Relaxed structures: P63/mmc WB2(0001) on Fm-3m NdTe(100)

15 cells of WB2(0001) on 6 of NdTe(100), with [11-20] along [011]; the film is strained by +3.3% and −0.6% in the plane and −0.6% along its normal. The learned potential PET-MAD placed the film on the substrate, for up to three pairs of terminations. DFT then relaxed up to 6 Å on each side of the interface, with the rest of the substrate held and the rest of the film rigid, and the same atoms of each slab alone.

The interface (120 B, 24 Nd, 24 Te and 60 W atoms), relaxed in r2SCAN+rVV10:
228
Lattice="-8.9645 0 0 -4.4823 -13.4468 0 0 0 40.32" pbc="T T F"
Te -8.961 -8.965 7.352
Te -4.478 -8.965 7.352
Te -8.961 -4.483 7.352
Te -4.478 -4.483 7.352
Te -8.961 -0.001 7.352
Te -4.478 -0.001 7.352
Nd -11.201 -11.205 7.806
Nd -6.719 -11.205 7.806
Nd -11.201 -6.723 7.806
Nd -6.719 -6.723 7.806
Nd -6.719 -2.24 7.806
Nd -2.237 -2.24 7.806
Nd -8.964 -8.968 10.719
Nd -4.482 -8.968 10.719
Nd -8.964 -4.486 10.719
Nd -4.482 -4.486 10.719
Nd -8.964 -0.004 10.719
Nd -4.482 -0.004 10.719
Te -11.204 -11.209 10.899
Te -6.722 -11.209 10.899
Te -11.204 -6.727 10.899
Te -6.722 -6.727 10.899
Te -6.722 -2.244 10.899
Te -2.24 -2.244 10.899
Nd -11.202 -11.202 14.03
Nd -6.717 -11.196 13.983
Te -8.961 -8.963 14.047
Te -4.478 -8.961 14.05
Nd -11.201 -6.727 13.981
Nd -6.719 -6.722 14.043
Nd -2.236 -2.238 14.038
Te -13.443 -13.445 14.055
Te -8.957 -13.443 14.057
Te -8.961 -4.479 14.052
Te -4.475 -4.481 14.055
Nd -6.715 -2.239 14.167
Te -6.719 -11.065 17.139
Te -11.194 -6.822 17.133
Te -11.218 -11.232 17.186
Te -6.733 -6.703 17.201
Te -2.202 -2.222 17.204
Te -6.684 -2.239 17.306
Nd -9.02 -8.998 18.188
Nd -4.466 -8.919 18.184
Nd -8.72 -13.334 18.348
Nd -4.689 -13.29 18.373
Nd -9.171 -4.587 18.38
Nd -4.215 -4.558 18.363
B -6.663 -12.075 20.591
B -8.168 -11.158 20.615
B -5.159 -11.16 20.612
B -11.143 -9.354 20.619
B -6.661 -8.465 20.644
B -9.635 -6.668 20.596
B -3.693 -6.671 20.597
B -2.182 -5.761 20.595
B -2.184 -3.98 20.578
B -2.184 -0.409 20.586
B -12.626 -12.065 20.668
B -9.663 -12.064 20.664
B -11.144 -11.156 20.695
B -8.153 -9.365 20.68
B -5.171 -9.369 20.688
B -9.653 -8.453 20.702
B -3.672 -8.456 20.695
B -6.662 -6.679 20.699
B -8.136 -5.769 20.684
B -5.19 -5.77 20.682
B -8.136 -3.984 20.716
B -5.192 -3.984 20.72
B -9.638 -3.076 20.675
B -6.665 -3.082 20.706
B -3.692 -3.076 20.675
B -6.663 -1.301 20.701
B -3.693 -1.304 20.659
B -0.671 -1.304 20.66
B -8.134 -0.404 20.726
B -5.194 -0.404 20.73
W -6.662 -10.27 22.244
W -11.145 -7.539 22.239
W -2.181 -2.176 22.246
W -11.145 -12.938 22.287
W -8.149 -12.944 22.259
W -5.178 -12.944 22.26
W -9.646 -10.262 22.258
W -3.675 -10.262 22.257
W -8.155 -7.554 22.263
W -5.169 -7.554 22.264
W -9.657 -4.882 22.261
W -6.663 -4.885 22.293
W -3.67 -4.883 22.26
W -8.16 -2.183 22.278
W -5.168 -2.184 22.278
B -12.647 -12.028 23.811
B -9.643 -12.028 23.811
B -6.662 -12.03 23.805
B -11.144 -9.332 23.797
B -8.154 -9.342 23.802
B -5.171 -9.343 23.802
B -6.662 -6.654 23.818
B -9.648 -6.648 23.801
B -3.677 -6.648 23.802
B -8.162 -3.965 23.815
B -5.164 -3.964 23.815
B -2.181 -3.957 23.8
B -6.663 -1.27 23.821
B -3.672 -1.27 23.805
B -0.689 -1.271 23.805
B -8.154 -12.939 24.447
B -5.172 -12.938 24.448
B -6.663 -10.254 24.44
B -9.649 -10.248 24.445
B -3.676 -10.249 24.445
B -11.145 -7.559 24.439
B -8.158 -7.562 24.45
B -9.655 -4.87 24.448
B -3.672 -4.87 24.447
B -2.181 -2.183 24.444
B -11.146 -12.936 24.464
B -5.168 -7.562 24.451
B -6.663 -4.871 24.467
B -8.161 -2.181 24.46
B -5.165 -2.182 24.46
W -12.64 -12.024 26.037
W -9.652 -12.024 26.037
W -6.664 -12.024 26.037
W -11.146 -9.335 26.037
W -8.158 -9.335 26.037
W -5.17 -9.335 26.037
W -9.652 -6.646 26.037
W -6.664 -6.646 26.037
W -3.676 -6.646 26.037
W -8.158 -3.956 26.037
W -5.17 -3.956 26.037
W -2.181 -3.956 26.037
W -6.664 -1.267 26.037
W -3.676 -1.267 26.037
W -0.687 -1.267 26.037
B -11.146 -12.918 27.611
B -8.158 -12.918 27.611
B -5.17 -12.918 27.611
B -11.146 -11.126 27.61
B -8.158 -11.126 27.61
B -5.17 -11.126 27.61
B -9.652 -10.229 27.611
B -6.664 -10.229 27.611
B -3.676 -10.229 27.611
B -9.652 -8.436 27.61
B -6.664 -8.436 27.61
B -3.676 -8.436 27.61
B -11.146 -7.539 27.611
B -8.158 -7.539 27.611
B -5.17 -7.539 27.611
B -8.158 -5.747 27.61
B -5.17 -5.747 27.61
B -2.182 -5.747 27.61
B -9.652 -4.85 27.611
B -6.664 -4.85 27.611
B -3.676 -4.85 27.611
B -9.652 -3.058 27.61
B -6.664 -3.058 27.61
B -3.676 -3.058 27.61
B -8.158 -2.161 27.611
B -5.17 -2.161 27.611
B -2.182 -2.161 27.611
B -8.158 -0.368 27.61
B -5.17 -0.368 27.61
B -2.182 -0.368 27.61
W -12.639 -12.027 29.162
W -9.651 -12.027 29.162
W -6.663 -12.027 29.162
W -11.145 -9.338 29.162
W -8.157 -9.338 29.162
W -5.169 -9.338 29.162
W -9.651 -6.648 29.162
W -6.663 -6.648 29.162
W -3.675 -6.648 29.162
W -8.157 -3.959 29.162
W -5.169 -3.959 29.162
W -2.181 -3.959 29.162
W -6.663 -1.27 29.162
W -3.675 -1.27 29.162
W -0.687 -1.27 29.162
B -11.146 -12.932 30.757
B -8.157 -12.932 30.757
B -5.169 -12.932 30.757
B -9.651 -10.243 30.757
B -6.663 -10.243 30.757
B -3.675 -10.243 30.757
B -11.146 -7.553 30.757
B -8.157 -7.553 30.757
B -5.169 -7.553 30.757
B -9.651 -4.864 30.757
B -6.663 -4.864 30.757
B -3.675 -4.864 30.757
B -8.157 -2.175 30.757
B -5.169 -2.175 30.757
B -2.181 -2.175 30.757
B -12.638 -12.024 31.408
B -9.65 -12.024 31.408
B -6.662 -12.024 31.408
B -11.144 -9.335 31.408
B -8.156 -9.335 31.408
B -5.168 -9.335 31.408
B -9.65 -6.645 31.408
B -6.662 -6.645 31.408
B -3.674 -6.645 31.408
B -8.156 -3.956 31.408
B -5.168 -3.956 31.408
B -2.18 -3.956 31.408
B -6.662 -1.267 31.408
B -3.674 -1.267 31.408
B -0.686 -1.267 31.408
W -11.145 -12.951 32.884
W -8.157 -12.951 32.884
W -5.169 -12.951 32.884
W -9.651 -10.261 32.884
W -6.663 -10.261 32.884
W -3.675 -10.261 32.884
W -11.145 -7.572 32.884
W -8.157 -7.572 32.884
W -5.169 -7.572 32.884
W -9.651 -4.883 32.884
W -6.663 -4.883 32.884
W -3.675 -4.883 32.884
W -8.157 -2.193 32.884
W -5.169 -2.193 32.884
W -2.18 -2.193 32.884

The strained slab of P63/mmc WB2(0001) alone (120 B and 60 W atoms), relaxed in r2SCAN+rVV10:
180
Lattice="-8.9645 0 0 -4.4823 -13.4468 0 0 0 25.6" pbc="T T F"
B -12.639 -12.045 6.685
B -9.651 -12.045 6.685
B -6.662 -12.045 6.685
B -11.144 -11.148 6.68
B -8.156 -11.148 6.68
B -5.168 -11.148 6.68
B -11.145 -9.356 6.685
B -8.156 -9.356 6.685
B -5.168 -9.356 6.685
B -9.65 -8.458 6.68
B -6.662 -8.458 6.68
B -3.674 -8.458 6.68
B -9.65 -6.667 6.685
B -6.662 -6.667 6.685
B -3.674 -6.667 6.685
B -8.156 -5.769 6.68
B -5.168 -5.769 6.68
B -2.18 -5.769 6.68
B -8.156 -3.977 6.685
B -5.168 -3.977 6.685
B -2.18 -3.977 6.685
B -9.65 -3.08 6.68
B -6.662 -3.08 6.68
B -3.674 -3.08 6.68
B -6.662 -1.288 6.685
B -3.674 -1.288 6.685
B -0.686 -1.288 6.685
B -8.156 -0.39 6.68
B -5.168 -0.39 6.68
B -2.18 -0.39 6.68
W -11.145 -12.932 8.272
W -8.156 -12.932 8.272
W -5.168 -12.932 8.272
W -9.651 -10.243 8.272
W -6.662 -10.243 8.272
W -3.674 -10.243 8.272
W -11.145 -7.554 8.272
W -8.156 -7.554 8.272
W -5.168 -7.554 8.272
W -9.651 -4.864 8.272
W -6.662 -4.864 8.272
W -3.674 -4.864 8.272
W -8.156 -2.175 8.272
W -5.168 -2.175 8.272
W -2.18 -2.175 8.272
B -12.638 -12.022 9.841
B -9.65 -12.022 9.841
B -6.662 -12.022 9.841
B -11.144 -9.332 9.841
B -8.156 -9.332 9.841
B -5.168 -9.332 9.841
B -9.65 -6.643 9.841
B -6.662 -6.643 9.841
B -3.674 -6.643 9.841
B -8.156 -3.954 9.841
B -5.168 -3.954 9.841
B -2.18 -3.954 9.841
B -6.662 -1.264 9.841
B -3.674 -1.264 9.841
B -0.685 -1.264 9.841
B -11.145 -12.931 10.462
B -8.157 -12.931 10.462
B -5.169 -12.931 10.462
B -9.651 -10.241 10.462
B -6.663 -10.241 10.462
B -3.675 -10.241 10.462
B -11.145 -7.552 10.462
B -8.157 -7.552 10.462
B -5.169 -7.552 10.462
B -9.651 -4.863 10.462
B -6.663 -4.863 10.462
B -3.675 -4.863 10.462
B -8.157 -2.173 10.462
B -5.169 -2.173 10.462
B -2.181 -2.173 10.462
W -12.639 -12.025 12.054
W -9.651 -12.025 12.054
W -6.662 -12.025 12.054
W -11.145 -9.336 12.054
W -8.156 -9.336 12.054
W -5.168 -9.336 12.054
W -9.651 -6.646 12.054
W -6.662 -6.646 12.054
W -3.674 -6.646 12.054
W -8.156 -3.957 12.054
W -5.168 -3.957 12.054
W -2.18 -3.957 12.054
W -6.662 -1.268 12.054
W -3.674 -1.268 12.054
W -0.686 -1.268 12.054
B -11.145 -12.918 13.627
B -8.157 -12.918 13.627
B -5.168 -12.918 13.627
B -11.145 -11.126 13.626
B -8.157 -11.126 13.626
B -5.169 -11.126 13.626
B -9.651 -10.229 13.627
B -6.663 -10.229 13.627
B -3.675 -10.229 13.627
B -9.651 -8.437 13.626
B -6.663 -8.437 13.626
B -3.675 -8.437 13.626
B -11.145 -7.54 13.627
B -8.157 -7.54 13.627
B -5.168 -7.54 13.627
B -8.157 -5.747 13.626
B -5.169 -5.747 13.626
B -2.18 -5.747 13.626
B -9.651 -4.851 13.627
B -6.663 -4.851 13.627
B -3.675 -4.851 13.627
B -9.651 -3.058 13.626
B -6.663 -3.058 13.626
B -3.675 -3.058 13.626
B -8.157 -2.161 13.627
B -5.168 -2.161 13.627
B -2.18 -2.161 13.627
B -8.157 -0.369 13.626
B -5.169 -0.369 13.626
B -2.18 -0.369 13.626
W -12.638 -12.028 15.178
W -9.65 -12.028 15.178
W -6.662 -12.028 15.178
W -11.144 -9.338 15.178
W -8.156 -9.338 15.178
W -5.168 -9.338 15.178
W -9.65 -6.649 15.178
W -6.662 -6.649 15.178
W -3.674 -6.649 15.178
W -8.156 -3.96 15.178
W -5.168 -3.96 15.178
W -2.18 -3.96 15.178
W -6.662 -1.27 15.178
W -3.674 -1.27 15.178
W -0.686 -1.27 15.178
B -11.144 -12.933 16.774
B -8.156 -12.933 16.774
B -5.168 -12.933 16.774
B -9.65 -10.243 16.774
B -6.662 -10.243 16.774
B -3.674 -10.243 16.774
B -11.144 -7.554 16.774
B -8.156 -7.554 16.774
B -5.168 -7.554 16.774
B -9.65 -4.865 16.774
B -6.662 -4.865 16.774
B -3.674 -4.865 16.774
B -8.156 -2.175 16.774
B -5.168 -2.175 16.774
B -2.18 -2.175 16.774
B -12.637 -12.025 17.424
B -9.649 -12.025 17.424
B -6.661 -12.025 17.424
B -11.143 -9.335 17.424
B -8.155 -9.335 17.424
B -5.167 -9.335 17.424
B -9.649 -6.646 17.424
B -6.661 -6.646 17.424
B -3.673 -6.646 17.424
B -8.155 -3.957 17.424
B -5.167 -3.957 17.424
B -2.179 -3.957 17.424
B -6.661 -1.267 17.424
B -3.673 -1.267 17.424
B -0.684 -1.267 17.424
W -11.144 -12.951 18.901
W -8.155 -12.951 18.901
W -5.167 -12.951 18.901
W -9.65 -10.262 18.901
W -6.661 -10.262 18.901
W -3.673 -10.262 18.901
W -11.144 -7.572 18.901
W -8.155 -7.572 18.901
W -5.167 -7.572 18.901
W -9.65 -4.883 18.901
W -6.661 -4.883 18.901
W -3.673 -4.883 18.901
W -8.155 -2.194 18.901
W -5.167 -2.194 18.901
W -2.179 -2.194 18.901

The interface (120 B, 24 Nd, 24 Te and 60 W atoms), relaxed in r2SCAN+rVV10:
228
Lattice="-8.9645 0 0 -4.4823 -13.4468 0 0 0 38.4" pbc="T T F"
Te -8.961 -8.965 6.762
Te -4.478 -8.965 6.762
Te -8.961 -4.483 6.762
Te -4.478 -4.483 6.762
Te -8.961 -0.001 6.762
Te -4.478 -0.001 6.762
Nd -11.201 -11.205 7.216
Nd -6.719 -11.205 7.216
Nd -11.201 -6.723 7.216
Nd -6.719 -6.723 7.216
Nd -6.719 -2.24 7.216
Nd -2.237 -2.24 7.216
Nd -8.964 -8.968 10.129
Nd -4.482 -8.968 10.129
Nd -8.964 -4.486 10.129
Nd -4.482 -4.486 10.129
Nd -8.964 -0.004 10.129
Nd -4.482 -0.004 10.129
Te -11.204 -11.209 10.31
Te -6.722 -11.209 10.31
Te -11.204 -6.727 10.31
Te -6.722 -6.727 10.31
Te -6.722 -2.244 10.31
Te -2.24 -2.244 10.31
Te -8.957 -4.477 13.323
Te -4.48 -4.478 13.318
Te -8.958 -0.041 13.329
Te -4.473 -0.037 13.323
Nd -11.204 -11.239 13.389
Te -8.927 -8.984 13.37
Te -4.508 -8.977 13.37
Nd -11.198 -6.722 13.387
Nd -2.236 -2.279 13.627
Nd -6.715 -2.248 13.619
Nd -6.713 -11.291 13.692
Nd -6.718 -6.669 13.687
Te -11.196 -11.393 16.401
Te -2.229 -6.618 16.399
Nd -8.775 -4.599 16.547
Nd -4.652 -4.604 16.542
Nd -8.739 -13.392 16.554
Nd -4.686 -13.398 16.561
Nd -9.095 -9 16.602
Nd -4.331 -8.998 16.599
Te -6.712 -11.022 16.92
Te -6.713 -6.931 16.918
Te -2.236 -2.49 16.942
Te -6.707 -2.044 16.938
W -11.19 -11.628 19.253
W -8.211 -11.642 19.305
W -5.21 -11.638 19.307
W -6.706 -8.99 19.274
W -8.219 -6.334 19.307
W -5.2 -6.329 19.305
W -2.223 -6.332 19.253
W -6.708 -3.636 19.3
W -9.743 -3.54 19.323
W -3.678 -3.541 19.323
W -8.137 -0.926 19.325
W -5.277 -0.923 19.326
W -2.228 -0.897 19.302
W -9.755 -8.956 19.401
W -3.665 -8.955 19.4
B -12.682 -12.598 20.783
B -9.7 -12.598 20.785
B -6.708 -12.593 20.782
B -11.191 -9.948 20.844
B -8.206 -9.904 20.81
B -5.211 -9.905 20.811
B -9.704 -7.185 20.823
B -6.707 -7.229 20.79
B -3.711 -7.184 20.822
B -8.216 -4.538 20.784
B -5.199 -4.539 20.785
B -2.226 -4.538 20.784
B -6.708 -1.883 20.817
B -3.728 -1.813 20.803
B -0.724 -1.81 20.803
B -11.191 -11.699 21.435
B -8.209 -11.69 21.437
B -5.208 -11.691 21.438
B -6.708 -8.992 21.432
B -8.209 -6.297 21.439
B -5.207 -6.296 21.438
B -2.226 -6.287 21.439
B -9.688 -3.626 21.446
B -6.709 -3.647 21.436
B -3.728 -3.626 21.445
B -8.206 -0.919 21.448
B -5.211 -0.919 21.448
B -2.226 -0.901 21.439
B -9.686 -8.995 21.484
B -3.729 -8.994 21.483
W -6.708 -7.23 23.045
W -2.226 -4.539 23.044
W -6.71 -1.855 23.041
W -12.68 -12.604 23.052
W -9.702 -12.605 23.052
W -6.709 -12.599 23.058
W -11.191 -9.921 23.066
W -8.197 -9.919 23.055
W -5.219 -9.919 23.055
W -9.7 -7.216 23.059
W -3.716 -7.216 23.058
W -8.204 -4.538 23.059
W -5.213 -4.538 23.06
W -3.719 -1.844 23.052
W -0.734 -1.844 23.051
B -11.19 -11.71 24.621
B -8.201 -11.71 24.621
B -5.213 -11.71 24.621
B -9.696 -10.813 24.622
B -6.707 -10.813 24.622
B -3.719 -10.813 24.622
B -9.696 -9.02 24.621
B -6.707 -9.02 24.621
B -3.719 -9.02 24.621
B -11.19 -8.123 24.622
B -8.201 -8.123 24.622
B -5.213 -8.123 24.622
B -8.201 -6.331 24.621
B -5.213 -6.331 24.621
B -2.225 -6.331 24.621
B -9.696 -5.434 24.622
B -6.707 -5.434 24.622
B -3.719 -5.434 24.622
B -9.696 -3.642 24.621
B -6.707 -3.642 24.621
B -3.719 -3.642 24.621
B -8.202 -2.745 24.622
B -5.213 -2.745 24.622
B -2.225 -2.745 24.622
B -8.201 -0.952 24.621
B -5.213 -0.952 24.621
B -2.225 -0.952 24.621
B -6.707 -0.055 24.622
B -3.719 -0.055 24.622
B -0.731 -0.055 24.622
W -12.683 -12.602 26.193
W -9.695 -12.602 26.193
W -6.707 -12.602 26.193
W -11.189 -9.913 26.193
W -8.201 -9.913 26.193
W -5.213 -9.913 26.193
W -9.695 -7.223 26.193
W -6.707 -7.223 26.193
W -3.719 -7.223 26.193
W -8.201 -4.534 26.193
W -5.213 -4.534 26.193
W -2.225 -4.534 26.193
W -6.707 -1.844 26.193
W -3.719 -1.844 26.193
W -0.731 -1.844 26.193
B -11.19 -11.691 27.752
B -8.201 -11.691 27.752
B -5.213 -11.691 27.752
B -9.695 -9.002 27.752
B -6.707 -9.002 27.752
B -3.719 -9.002 27.752
B -8.201 -6.313 27.752
B -5.213 -6.313 27.752
B -2.225 -6.313 27.752
B -9.695 -3.623 27.752
B -6.707 -3.623 27.752
B -3.719 -3.623 27.752
B -8.201 -0.934 27.752
B -5.213 -0.934 27.752
B -2.225 -0.934 27.752
B -12.682 -12.602 28.403
B -9.694 -12.602 28.403
B -6.706 -12.602 28.403
B -11.188 -9.912 28.403
B -8.2 -9.912 28.403
B -5.212 -9.912 28.403
B -9.694 -7.223 28.403
B -6.706 -7.223 28.403
B -3.718 -7.223 28.403
B -8.2 -4.534 28.403
B -5.212 -4.534 28.403
B -2.223 -4.534 28.403
B -6.706 -1.844 28.403
B -3.718 -1.844 28.403
B -0.729 -1.844 28.403
W -11.187 -11.685 29.986
W -8.199 -11.685 29.986
W -5.21 -11.685 29.986
W -9.693 -8.996 29.986
W -6.705 -8.996 29.986
W -3.716 -8.996 29.986
W -8.199 -6.306 29.986
W -5.21 -6.306 29.986
W -2.222 -6.306 29.986
W -9.693 -3.617 29.986
W -6.705 -3.617 29.986
W -3.716 -3.617 29.986
W -8.199 -0.928 29.986
W -5.21 -0.928 29.986
W -2.222 -0.928 29.986
B -12.682 -12.578 31.548
B -9.694 -12.578 31.548
B -6.705 -12.578 31.548
B -9.693 -10.784 31.533
B -6.705 -10.784 31.533
B -3.717 -10.784 31.533
B -11.188 -9.889 31.548
B -8.2 -9.889 31.548
B -5.211 -9.889 31.548
B -11.188 -8.095 31.533
B -8.199 -8.095 31.533
B -5.211 -8.095 31.533
B -9.694 -7.199 31.548
B -6.706 -7.199 31.548
B -3.717 -7.199 31.548
B -9.693 -5.405 31.533
B -6.705 -5.405 31.533
B -3.717 -5.405 31.533
B -8.2 -4.51 31.548
B -5.211 -4.51 31.548
B -2.223 -4.51 31.548
B -8.199 -2.716 31.533
B -5.211 -2.716 31.533
B -2.223 -2.716 31.533
B -6.706 -1.821 31.548
B -3.717 -1.821 31.548
B -0.729 -1.821 31.548
B -6.705 -0.027 31.533
B -3.717 -0.027 31.533
B -0.729 -0.027 31.533

The strained slab of P63/mmc WB2(0001) alone (120 B and 60 W atoms), relaxed in r2SCAN+rVV10:
180
Lattice="-8.9645 0 0 -4.4823 -13.4468 0 0 0 25.6" pbc="T T F"
W -11.191 -11.668 6.678
W -8.203 -11.668 6.678
W -5.215 -11.668 6.678
W -9.697 -8.978 6.678
W -6.709 -8.978 6.678
W -3.721 -8.978 6.678
W -8.203 -6.289 6.678
W -5.215 -6.289 6.678
W -2.226 -6.289 6.678
W -9.697 -3.599 6.678
W -6.709 -3.6 6.678
W -3.72 -3.599 6.678
W -8.203 -0.91 6.678
W -5.215 -0.91 6.678
W -2.227 -0.91 6.678
B -12.681 -12.595 8.156
B -9.694 -12.595 8.156
B -6.705 -12.595 8.156
B -11.188 -9.906 8.156
B -8.199 -9.906 8.156
B -5.211 -9.906 8.156
B -9.693 -7.217 8.156
B -6.705 -7.217 8.156
B -3.717 -7.217 8.156
B -8.199 -4.527 8.156
B -5.211 -4.527 8.156
B -2.223 -4.527 8.156
B -6.705 -1.838 8.156
B -3.717 -1.838 8.156
B -0.729 -1.838 8.156
B -11.19 -11.688 8.793
B -8.202 -11.688 8.793
B -5.214 -11.688 8.793
B -9.696 -8.998 8.793
B -6.708 -8.998 8.793
B -3.72 -8.998 8.793
B -8.202 -6.309 8.793
B -5.214 -6.309 8.793
B -2.226 -6.309 8.793
B -9.696 -3.62 8.793
B -6.708 -3.62 8.793
B -3.72 -3.62 8.793
B -8.202 -0.93 8.793
B -5.214 -0.93 8.793
B -2.226 -0.93 8.793
W -12.684 -12.601 10.406
W -9.696 -12.601 10.406
W -6.708 -12.601 10.406
W -11.19 -9.912 10.406
W -8.202 -9.912 10.406
W -5.214 -9.912 10.406
W -9.696 -7.222 10.406
W -6.708 -7.222 10.406
W -3.72 -7.222 10.406
W -8.202 -4.533 10.406
W -5.214 -4.533 10.406
W -2.226 -4.533 10.406
W -6.708 -1.843 10.406
W -3.72 -1.843 10.406
W -0.732 -1.843 10.406
B -11.188 -11.709 11.973
B -8.2 -11.709 11.973
B -5.212 -11.709 11.973
B -9.694 -10.812 11.974
B -6.706 -10.812 11.974
B -3.718 -10.812 11.974
B -9.694 -9.02 11.973
B -6.706 -9.02 11.973
B -3.718 -9.02 11.973
B -11.188 -8.123 11.974
B -8.2 -8.123 11.974
B -5.212 -8.123 11.974
B -8.2 -6.33 11.973
B -5.212 -6.33 11.973
B -2.224 -6.33 11.973
B -9.694 -5.433 11.974
B -6.706 -5.433 11.974
B -3.718 -5.433 11.974
B -9.694 -3.641 11.973
B -6.706 -3.641 11.973
B -3.718 -3.641 11.973
B -8.2 -2.744 11.974
B -5.212 -2.744 11.974
B -2.224 -2.744 11.974
B -8.2 -0.952 11.973
B -5.212 -0.952 11.973
B -2.224 -0.952 11.973
B -6.706 -0.055 11.974
B -3.718 -0.055 11.974
B -0.73 -0.055 11.974
W -12.682 -12.601 13.546
W -9.694 -12.601 13.546
W -6.706 -12.601 13.546
W -11.188 -9.912 13.546
W -8.2 -9.912 13.546
W -5.212 -9.912 13.546
W -9.694 -7.223 13.546
W -6.706 -7.223 13.546
W -3.718 -7.223 13.546
W -8.2 -4.533 13.546
W -5.212 -4.533 13.546
W -2.224 -4.533 13.546
W -6.706 -1.844 13.546
W -3.718 -1.844 13.546
W -0.729 -1.844 13.546
B -11.188 -11.691 15.105
B -8.2 -11.691 15.105
B -5.212 -11.691 15.105
B -9.694 -9.001 15.105
B -6.706 -9.001 15.105
B -3.718 -9.001 15.105
B -8.2 -6.312 15.105
B -5.212 -6.312 15.105
B -2.224 -6.312 15.105
B -9.694 -3.623 15.105
B -6.706 -3.623 15.105
B -3.718 -3.623 15.105
B -8.2 -0.933 15.105
B -5.212 -0.933 15.105
B -2.224 -0.933 15.105
B -12.681 -12.601 15.755
B -9.693 -12.601 15.755
B -6.705 -12.601 15.755
B -11.187 -9.912 15.755
B -8.199 -9.912 15.755
B -5.21 -9.912 15.755
B -9.693 -7.222 15.755
B -6.705 -7.222 15.755
B -3.716 -7.222 15.755
B -8.199 -4.533 15.755
B -5.21 -4.533 15.755
B -2.222 -4.533 15.755
B -6.705 -1.844 15.755
B -3.716 -1.844 15.755
B -0.728 -1.844 15.755
W -11.186 -11.685 17.338
W -8.197 -11.685 17.338
W -5.209 -11.685 17.338
W -9.691 -8.995 17.338
W -6.703 -8.995 17.338
W -3.715 -8.995 17.338
W -8.197 -6.306 17.338
W -5.209 -6.306 17.338
W -2.221 -6.306 17.338
W -9.692 -3.616 17.338
W -6.703 -3.616 17.338
W -3.715 -3.616 17.338
W -8.197 -0.927 17.338
W -5.209 -0.927 17.338
W -2.221 -0.927 17.338
B -12.681 -12.578 18.9
B -9.693 -12.578 18.9
B -6.704 -12.578 18.9
B -9.692 -10.783 18.885
B -6.704 -10.783 18.885
B -3.716 -10.783 18.885
B -11.187 -9.888 18.9
B -8.198 -9.888 18.9
B -5.21 -9.888 18.9
B -11.186 -8.094 18.885
B -8.198 -8.094 18.885
B -5.21 -8.094 18.885
B -9.693 -7.199 18.9
B -6.704 -7.199 18.9
B -3.716 -7.199 18.9
B -9.692 -5.405 18.885
B -6.704 -5.405 18.885
B -3.716 -5.405 18.885
B -8.198 -4.51 18.9
B -5.21 -4.51 18.9
B -2.222 -4.51 18.9
B -8.198 -2.715 18.885
B -5.21 -2.715 18.885
B -2.222 -2.715 18.885
B -6.704 -1.82 18.9
B -3.716 -1.82 18.9
B -0.728 -1.82 18.9
B -6.704 -0.026 18.885
B -3.716 -0.026 18.885
B -0.728 -0.026 18.885
